Relaxed structures: Fm-3m LaP(100) on R-3m Sb2Te3(0001)

5 cells of LaP(100) on 6 of Sb2Te3(0001), with [011] along [1-210]; the film is strained by +4.0% and +0.1% in the plane and −0.3% along its normal. The learned potential PET-MAD placed the film on the substrate, for up to three pairs of terminations. DFT then relaxed up to 6 Å on each side of the interface, with the rest of the substrate held and the rest of the film rigid, and the same atoms of each slab alone.

The interface (40 La, 40 P, 36 Sb and 54 Te atoms), relaxed in r2SCAN+rVV10:
170
Lattice="4.2821 0 0 0 22.2503 0 0 0 67.2" pbc="T T F"
Te 0.005 0 7.513
Te 2.146 3.709 7.513
Te 0.005 7.417 7.513
Te 2.146 11.125 7.513
Te 0.005 14.834 7.513
Te 2.146 18.542 7.513
Sb 2.145 1.239 9.204
Sb 0.004 4.948 9.204
Sb 2.145 8.656 9.204
Sb 0.004 12.364 9.204
Sb 2.145 16.073 9.204
Sb 0.004 19.781 9.204
Te 0.002 2.474 11.176
Te 2.143 6.183 11.176
Te 0.002 9.891 11.176
Te 2.143 13.6 11.176
Te 0.002 17.308 11.176
Te 2.143 21.016 11.176
Sb 0 0 13.144
Sb 2.141 3.708 13.144
Sb 0 7.417 13.144
Sb 2.141 11.125 13.144
Sb 0 14.834 13.144
Sb 2.141 18.542 13.144
Te 2.141 1.236 14.845
Te 0 4.944 14.845
Te 2.141 8.653 14.845
Te 0 12.361 14.845
Te 2.141 16.07 14.845
Te 0 19.778 14.845
Te 0 2.472 17.874
Te 2.141 6.181 17.874
Te 0 9.889 17.874
Te 2.141 13.597 17.874
Te 0 17.306 17.874
Te 2.141 21.014 17.874
Sb 0 0 19.575
Sb 2.141 3.708 19.575
Sb 0 7.417 19.575
Sb 2.141 11.125 19.575
Sb 0 14.834 19.575
Sb 2.141 18.542 19.575
Te 2.141 1.236 21.549
Te 0 4.944 21.549
Te 2.141 8.653 21.549
Te 0 12.361 21.549
Te 2.141 16.07 21.549
Te 0 19.778 21.549
Sb 0 2.472 23.523
Sb 2.141 6.181 23.523
Sb 0 9.889 23.523
Sb 2.141 13.597 23.523
Sb 0 17.306 23.523
Sb 2.141 21.014 23.523
Te 0 0 25.224
Te 2.141 3.708 25.224
Te 0 7.417 25.224
Te 2.141 11.125 25.224
Te 0 14.834 25.224
Te 2.141 18.542 25.224
Te 2.141 1.236 28.253
Te 0 4.944 28.253
Te 2.141 8.653 28.253
Te 0 12.361 28.253
Te 2.141 16.07 28.253
Te 0 19.778 28.253
Sb 0 2.472 29.954
Sb 2.141 6.181 29.954
Sb 0 9.889 29.954
Sb 2.141 13.597 29.954
Sb 0 17.306 29.954
Sb 2.141 21.014 29.954
Te 0.032 14.857 31.94
Te 2.099 18.561 31.884
Te 0.018 22.247 31.893
Te 2.139 3.677 31.963
Te 4.276 7.393 31.993
Te 2.135 11.131 31.985
Sb 2.036 1.171 33.902
Sb 0.109 4.897 33.911
Sb 2.046 8.644 33.91
Sb 0.071 12.4 33.901
Sb 2.082 16.123 33.909
Sb 0.056 19.767 33.918
Te 2.172 6.18 35.625
Te 4.238 9.937 35.605
Te 2.152 13.671 35.622
Te 0.008 2.417 35.656
Te 0.026 17.333 35.685
Te 2.088 20.964 35.714
La 1.072 1.177 38.736
La 1.068 18.966 38.727
P 3.153 3.411 38.8
La 1.032 5.625 38.779
P 3.21 7.845 38.806
La 1.084 10.064 38.794
P 3.221 12.275 38.807
La 1.035 14.505 38.771
P 3.14 16.726 38.799
P 3.274 21.201 38.799
P 1.057 1.166 41.704
La 3.198 3.387 41.724
P 1.057 5.615 41.73
La 3.198 7.838 41.731
P 1.057 10.067 41.738
La 3.195 12.293 41.732
P 1.055 14.52 41.719
La 3.2 16.748 41.725
P 1.06 18.969 41.694
La 3.199 21.193 41.721
La 1.057 1.167 44.731
P 3.198 3.392 44.731
La 1.057 5.617 44.731
P 3.198 7.842 44.731
La 1.057 10.067 44.731
P 3.198 12.292 44.731
La 1.057 14.517 44.731
P 3.198 16.742 44.731
La 1.057 18.967 44.731
P 3.198 21.192 44.731
P 1.057 1.167 47.747
La 3.198 3.392 47.747
P 1.057 5.617 47.747
La 3.198 7.842 47.747
P 1.057 10.067 47.747
La 3.198 12.292 47.747
P 1.057 14.517 47.747
La 3.198 16.742 47.747
P 1.057 18.967 47.747
La 3.198 21.192 47.747
La 1.057 1.167 50.763
P 3.198 3.392 50.763
La 1.057 5.617 50.763
P 3.198 7.842 50.763
La 1.057 10.067 50.763
P 3.198 12.292 50.763
La 1.057 14.517 50.763
P 3.198 16.742 50.763
La 1.057 18.967 50.763
P 3.198 21.192 50.763
P 1.057 1.167 53.779
La 3.198 3.392 53.779
P 1.057 5.617 53.779
La 3.198 7.842 53.779
P 1.057 10.067 53.779
La 3.198 12.292 53.779
P 1.057 14.517 53.779
La 3.198 16.742 53.779
P 1.057 18.967 53.779
La 3.198 21.192 53.779
La 1.06 1.175 56.751
P 3.19 3.397 56.771
La 1.06 5.625 56.751
P 3.19 7.847 56.771
La 1.06 10.075 56.751
P 3.19 12.297 56.771
La 1.06 14.525 56.751
P 3.19 16.747 56.771
La 1.06 18.975 56.751
P 3.19 21.197 56.771
P 1.055 1.176 59.727
La 3.201 3.403 59.66
P 1.055 5.626 59.727
La 3.201 7.853 59.66
P 1.055 10.076 59.727
La 3.201 12.303 59.66
P 1.055 14.526 59.727
La 3.201 16.753 59.66
P 1.055 18.976 59.727
La 3.201 21.204 59.66

The strained slab of Fm-3m LaP(100) alone (40 La and 40 P atoms), relaxed in r2SCAN+rVV10:
80
Lattice="4.2821 0 0 0 22.2503 0 0 0 34.56" pbc="T T F"
La 1.054 1.163 6.835
P 3.192 3.388 6.799
La 1.054 5.613 6.835
P 3.192 7.839 6.8
La 1.054 10.063 6.835
P 3.192 12.289 6.8
La 1.054 14.514 6.835
P 3.192 16.739 6.8
La 1.054 18.963 6.835
P 3.192 21.189 6.8
P 1.053 1.162 9.747
La 3.196 3.387 9.747
P 1.053 5.612 9.747
La 3.196 7.837 9.747
P 1.053 10.062 9.748
La 3.195 12.287 9.747
P 1.053 14.512 9.747
La 3.195 16.736 9.747
P 1.053 18.962 9.748
La 3.196 21.187 9.747
La 1.054 1.158 12.756
P 3.195 3.383 12.756
La 1.054 5.608 12.756
P 3.195 7.833 12.756
La 1.054 10.058 12.756
P 3.195 12.283 12.756
La 1.054 14.508 12.756
P 3.195 16.733 12.756
La 1.054 18.958 12.756
P 3.195 21.183 12.756
P 1.054 1.158 15.772
La 3.195 3.383 15.772
P 1.054 5.608 15.772
La 3.195 7.833 15.772
P 1.054 10.058 15.772
La 3.195 12.283 15.772
P 1.054 14.508 15.772
La 3.195 16.733 15.772
P 1.054 18.958 15.772
La 3.195 21.183 15.772
La 1.054 1.158 18.788
P 3.195 3.383 18.788
La 1.054 5.608 18.788
P 3.195 7.833 18.788
La 1.054 10.058 18.788
P 3.195 12.283 18.788
La 1.054 14.508 18.788
P 3.195 16.733 18.788
La 1.054 18.958 18.788
P 3.195 21.183 18.788
P 1.054 1.158 21.805
La 3.195 3.383 21.805
P 1.054 5.608 21.805
La 3.195 7.833 21.805
P 1.054 10.058 21.805
La 3.195 12.283 21.805
P 1.054 14.508 21.805
La 3.195 16.733 21.805
P 1.054 18.958 21.805
La 3.195 21.183 21.805
La 1.056 1.166 24.776
P 3.187 3.388 24.796
La 1.056 5.616 24.776
P 3.187 7.838 24.796
La 1.056 10.066 24.776
P 3.187 12.289 24.796
La 1.056 14.516 24.776
P 3.187 16.739 24.796
La 1.056 18.966 24.776
P 3.187 21.189 24.796
La 3.198 3.395 27.686
La 3.198 7.845 27.686
La 3.198 12.295 27.686
La 3.198 16.745 27.686
La 3.198 21.195 27.686
P 1.052 1.167 27.752
P 1.052 5.617 27.752
P 1.052 10.067 27.752
P 1.052 14.517 27.752
P 1.052 18.967 27.752
